Relaxed structures from a DFT study of a regular O atom near the interface of amorphous HfO2 on amorphous InGa3Zn2O8

They can include metastable forms and reference structures, such as a clean host or a free molecule. Learned potentials proposed many of the starting structures, and made any amorphous part.

A reaction's end (Ga30HHf40In10O160Zn20, charge +1), relaxed in HSE06:
261
Lattice="11 0 0 0 11 0 0 0 25.96" pbc="T T T"
O 6.247 8.417 0.004
Ga 0.852 4.855 0.159
O 0.621 1.34 0.389
Ga 1.786 9.369 0.551
O 4.493 5.751 0.727
O 4.281 10.989 0.661
O 10.261 5.851 0.928
O 0.457 8.114 0.853
O 3.416 8.461 0.9
Zn 4.756 1.89 0.981
In 9.747 2.433 1.093
O 7.709 9.962 1.288
O 1.806 5.513 1.649
Zn 7.286 0.844 1.691
O 7.167 5.845 1.696
Zn 7.06 7.963 1.755
In 9.776 9.797 1.811
Zn 5.681 4.577 2.049
O 1.038 10.378 1.95
Ga 1.396 1.287 2.133
O 6.207 2.618 2.136
Ga 4.483 9.768 2.082
O 3.142 2.022 2.181
Ga 0.494 6.774 2.253
O 8.99 7.772 2.337
O 0.583 3.017 2.393
In 3.447 6.758 2.429
O 9.334 0.851 2.466
O 8.911 3.731 2.542
Ga 8.885 5.62 2.511
Zn 2.588 3.839 2.68
O 5.2 8.068 2.84
O 5.767 0.042 2.975
O 1.71 7.843 3.136
O 4.203 4.894 3.353
O 10.582 5.791 3.537
O 3.337 10.157 3.476
Zn 7.537 2.897 3.586
Zn 4.043 1.004 3.687
Ga 1.504 9.648 3.716
Ga 0.128 4.06 3.874
O 10.275 9.622 3.964
O 1.154 0.741 4.086
O 8.182 6.036 4.29
In 10.067 0.764 4.485
In 9.019 7.952 4.471
Ga 6.728 10.629 4.458
O 1.864 4.255 4.565
Ga 5.421 7.856 4.682
O 7.066 8.863 4.683
O 3.457 6.88 4.862
O 8.02 0.908 4.962
O 10.221 2.933 5.017
O 6.621 3.538 5.104
Ga 3.434 5.036 5.13
O 3.683 1.938 5.274
Ga 7.205 5.183 5.533
O 1.587 9.289 5.573
O 5.875 6.413 5.69
O 5.854 0.209 5.974
In 1.893 1.248 5.999
Zn 5.061 2.895 6.146
Ga 2.738 8.012 6.088
O 4.544 8.679 6.31
O 9.7 7.883 6.436
O 10.767 0.292 6.564
Zn 10.991 9.297 6.667
Ga 7.422 1.073 6.757
Ga 10.415 3.341 6.781
O 4.045 4.514 6.811
Ga 4.699 10.364 7.082
O 1.021 2.607 7.316
O 10.541 5.093 7.252
O 7.944 5.173 7.256
Zn 5.62 7.231 7.368
O 2.993 10.992 7.371
O 6.293 2.291 7.57
O 9.056 2.29 7.579
Ga 9.171 6.545 7.555
O 2.024 7.408 7.673
O 8.256 10.735 7.83
Ga 9.882 0.608 8.188
Zn 0.981 5.828 8.16
O 7.339 7.626 8.242
In 7.642 3.597 8.648
O 5.706 10.345 8.606
Ga 4.175 4.652 8.731
O 0.378 9.769 8.671
O 4.492 6.665 8.844
Ga 7.37 9.393 8.818
Ga 2.167 10.334 8.879
Zn 1.756 2.634 9.016
O 3.742 2.869 9.144
Zn 5.411 1.564 9.176
O 10.24 6.844 9.153
Ga 2.805 7.377 9.416
O 5.977 4.648 9.508
O 2.361 5.435 9.564
O 3.397 9.161 9.591
O 1.916 0.766 9.953
O 9.854 0.891 10.028
Ga 10.757 8.669 10.046
O 7.103 2.119 10.118
In 6.217 6.649 10.125
O 8.915 9.114 10.18
O 8.917 4.051 10.386
H 8.488 7.504 10.362
Ga 9.71 5.68 10.52
O 6.422 8.841 10.493
O 1.328 7.771 10.615
Ga 4.818 9.886 10.643
O 4.774 0.699 10.74
O 1.152 3.128 10.78
O 8.21 6.705 10.869
Ga 8.292 1.07 11.004
Zn 0.466 0.433 11.127
In 3.272 1.991 11.211
Ga 1.873 4.803 11.395
Zn 7.281 3.538 11.582
O 3.547 4.01 11.7
O 0.012 5.294 11.701
Ga 7.846 9.093 11.746
O 0.105 9.583 11.849
O 5.113 6.642 11.858
In 10.35 3.131 12.134
O 7.594 10.844 12.2
O 4.565 9.366 12.372
O 8.416 2.168 12.51
Ga 4.736 5.037 12.547
Ga 1.161 8.017 12.504
O 0.025 1.257 12.823
O 2.128 6.299 12.827
O 2.845 0.935 12.934
O 6.261 4.144 13
Zn 5.702 8.017 13.177
O 7.641 8.126 13.218
O 1.269 3.677 13.38
O 10.626 7.396 13.417
Zn 10.445 10.406 13.488
Zn 3.503 10.211 13.627
O 9.714 4.235 13.839
Hf 0.286 5.518 13.902
O 2.139 8.614 14.043
Hf 7.416 0.878 14.137
Hf 1.6 1.89 14.149
O 4.316 5.254 14.382
Zn 8.967 7.492 14.513
O 5.739 2.061 14.748
Hf 3.203 6.939 14.727
O 8.946 10.721 14.686
O 4.958 7.945 14.954
Hf 5.756 4.049 15.085
O 0.571 10.814 15.065
O 6.158 10.641 15.269
O 8.485 2.163 15.359
O 1.688 5.694 15.386
O 3.047 2.44 15.517
O 3.323 10.585 15.519
O 7.342 5.09 15.629
O 10.105 5.964 15.636
O 0.417 2.196 15.782
Hf 9.153 4.12 15.844
Hf 9.956 0.86 16.114
Hf 4.609 0.993 16.138
O 7.998 7.976 16.095
Hf 1.599 9.465 16.172
Hf 6.181 8.876 16.439
O 2.747 7.703 16.602
O 0.028 8.122 16.713
O 5.417 3.968 17.058
O 10.969 4.127 17.072
Hf 0.698 6.212 17.105
Hf 1.838 2.998 17.172
O 10.113 10.391 17.492
O 5.959 1.213 17.621
O 5.516 7.193 17.553
O 8.45 4.272 17.743
Hf 9.149 8.501 17.737
Hf 6.853 5.611 17.843
O 9.542 1.839 17.884
O 3.509 1.879 17.895
O 4.946 9.72 17.91
O 7.492 9.684 17.913
O 2.158 10.117 17.896
O 2.188 4.837 18.019
Hf 3.707 8.076 18.452
O 1.064 1.79 18.572
O 8.258 6.852 18.662
Hf 5.282 2.834 18.824
Hf 10.072 3.65 18.924
O 10.765 5.767 18.922
O 1.675 7.512 18.983
Hf 6.415 10.941 19.224
Hf 10.08 0.421 19.255
Hf 2.683 0.507 19.329
O 6.106 4.741 19.46
O 10.147 8.44 19.54
O 3.852 6.442 19.67
O 6.919 2.09 19.809
Hf 1.789 5.624 19.933
O 4.635 0.939 19.989
O 3.273 9.418 20.086
O 8.369 10.809 20.111
O 0.785 10.787 20.175
O 0.743 3.902 20.33
O 8.877 4.532 20.291
O 9.889 2.078 20.45
O 4.191 3.445 20.444
Hf 9.468 6.513 20.454
Hf 0.972 8.775 20.511
O 6.142 9.755 20.922
O 2.374 1.599 21.137
Hf 4.735 5.328 21.202
Hf 7.582 3.287 21.282
O 0.415 6.798 21.269
O 8.057 7.693 21.317
Hf 0.572 2.282 21.531
O 2.662 5.607 21.752
Hf 8.102 9.637 21.8
Hf 4.377 9.058 21.87
O 10.271 9.472 21.928
Hf 4.212 2.015 22.012
O 6.629 4.925 22.002
O 5.285 7.192 22.012
O 2.284 8.448 22.137
O 6.22 2.165 22.511
O 9.132 5.745 22.503
O 4.242 10.973 22.529
O 8.695 2.812 22.906
O 4.23 3.976 22.905
Hf 7.226 6.701 22.953
O 0.487 3.464 23.126
Hf 1.628 6.782 23.076
O 0.428 0.938 23.232
O 7.145 8.742 23.455
O 8.668 10.754 23.481
Hf 10.659 10.155 23.735
Hf 9.674 4.351 23.831
O 3.168 1.716 24.024
O 0.344 8.218 23.978
O 4.25 8.93 24.011
Hf 7.095 2.23 24.408
O 3.085 6.362 24.411
O 0.293 5.797 24.496
O 5.772 5.98 24.466
Hf 3.925 10.866 24.561
O 6.079 0.332 24.702
Hf 1.27 2.171 24.673
Hf 4.128 4.493 24.784
O 8.42 6.711 24.753
O 8.024 3.982 24.994
O 1.919 10.319 24.965
Hf 7.489 9.949 25.124
O 5.416 3.027 25.41
Hf 10.179 7.365 25.383
Hf 4.611 7.466 25.351
O 10.663 3.497 25.519
O 2.318 3.823 25.467
O 9.597 9.431 25.486
Zn 7.214 5.518 25.786
O 8.21 1.346 25.892
